Relaxed surfaces of TaMo2Ga2B4 (Pmma)

Miller indices refer to the conventional cell with roughly a = 3.1 Å, b = 3.2 Å, c = 19.1 Å. A slab's termination, or an adsorbate's site, needn't be the most stable one. Unless it was free, the lattice is the bulk crystal's, which may come from another functional.

A (001) slab (8 B, 4 Ga, 4 Mo and 2 Ta atoms), relaxed in r2SCAN with the first 8 atoms held:
18
Lattice="3.1259 0 0 0 3.251 0 0 0 32.6542" pbc="T T F"
Ga 0.781 1.625 12.956
Ga 2.344 0 14.282
Mo 0.781 1.625 15.855
B 2.344 0 16.579
B 0.781 0 17.485
Ta 2.344 1.625 18.387
B 0.781 0 19.298
B 2.344 0 20.189
Ga 2.344 1.625 7.391
Mo 0.781 0 9
B 2.344 1.625 9.741
B 0.781 1.625 10.646
Mo 2.344 0 11.438
Ta 0.781 1.625 21.103
B 2.344 0 21.997
B 0.781 0 22.929
Mo 2.344 1.625 23.595
Ga 0.781 0 25.286

A (001) slab (16 B, 8 Ga, 8 Mo and 4 Ta atoms), relaxed in r2SCAN with the first 20 atoms held:
36
Lattice="3.1259 0 0 0 6.502 0 0 0 33.9801" pbc="T T F"
B 0.781 1.625 11.976
B 0.781 4.876 11.976
Mo 2.344 0 12.758
Mo 2.344 3.251 12.758
Ga 0.781 1.625 14.282
Ga 0.781 4.876 14.282
Ga 2.344 0 15.608
Ga 2.344 3.251 15.608
Mo 0.781 1.625 17.181
Mo 0.781 4.876 17.181
B 2.344 0 17.905
B 2.344 3.251 17.905
B 0.781 0 18.811
B 0.781 3.251 18.811
Ta 2.344 1.625 19.712
Ta 2.344 4.876 19.712
B 0.781 0 20.623
B 0.781 3.251 20.623
B 2.344 0 21.515
B 2.344 3.251 21.515
Ga 0.781 0 7.212
Ga 2.344 1.717 8.622
Ga 2.344 4.785 8.622
Mo 0.781 0 10.344
Mo 0.781 3.251 10.334
B 2.344 1.626 11.042
B 2.344 4.876 11.042
Ta 0.781 1.62 22.425
Ta 0.781 4.882 22.425
B 2.344 0 23.35
B 2.344 3.251 23.328
B 0.781 3.251 24.232
B 0.781 0 24.346
Mo 2.344 1.655 24.896
Mo 2.344 4.847 24.896
Ga 0.781 3.251 26.49

A (001) slab (32 B, 16 Ga, 16 Mo and 8 Ta atoms), relaxed in r2SCAN with the first 40 atoms held:
72
Lattice="6.502 0 0 -3.251 6.2519 0 0 0 33.9801" pbc="T T F"
B 1.625 2.344 11.976
B 4.876 2.344 11.976
B -1.625 5.47 11.976
B 1.625 5.47 11.976
Mo 0 0.781 12.758
Mo 3.251 0.781 12.758
Mo 0 3.907 12.758
Mo 3.251 3.907 12.758
Ga 1.625 2.344 14.282
Ga 4.876 2.344 14.282
Ga -1.625 5.47 14.282
Ga 1.625 5.47 14.282
Ga 0 0.781 15.608
Ga 3.251 0.781 15.608
Ga 0 3.907 15.608
Ga 3.251 3.907 15.608
Mo 1.625 2.344 17.181
Mo 4.876 2.344 17.181
Mo -1.625 5.47 17.181
Mo 1.625 5.47 17.181
B 0 0.781 17.905
B 3.251 0.781 17.905
B 0 3.907 17.905
B 3.251 3.907 17.905
B 0 2.344 18.811
B 3.251 2.344 18.811
B 0 5.47 18.811
B 3.251 5.47 18.811
Ta 1.625 0.781 19.712
Ta 4.876 0.781 19.712
Ta -1.625 3.907 19.712
Ta 1.625 3.907 19.712
B 0 2.344 20.623
B 3.251 2.344 20.623
B 0 5.47 20.623
B 3.251 5.47 20.623
B 0 0.781 21.515
B 3.251 0.781 21.515
B 0 3.907 21.515
B 3.251 3.907 21.515
Ga 0 2.344 7.168
Ga 1.624 0.811 8.615
Ga 4.878 0.811 8.615
Ga -1.624 3.878 8.615
Ga 1.624 3.878 8.615
Mo 3.251 2.344 10.346
Mo 0 5.484 10.32
Mo 3.251 5.456 10.32
Mo 0 2.344 10.386
B 1.622 0.776 11.037
B 4.88 0.776 11.037
B -1.622 3.912 11.037
B 1.622 3.912 11.037
Ta 1.615 2.344 22.429
Ta 4.887 2.344 22.429
Ta -1.625 5.47 22.428
Ta 1.625 5.47 22.428
B 0 0.786 23.335
B 3.251 0.779 23.319
B 0 3.902 23.335
B 3.251 3.91 23.319
B 3.251 2.344 24.237
B 0 5.476 24.244
B 3.251 5.465 24.244
B 0 2.344 24.328
Mo 1.633 0.791 24.922
Mo 4.869 0.791 24.922
Mo -1.633 3.898 24.922
Mo 1.633 3.898 24.922
Ga 3.251 2.344 26.518
Ga 0 5.385 26.545
Ga 3.251 5.556 26.545
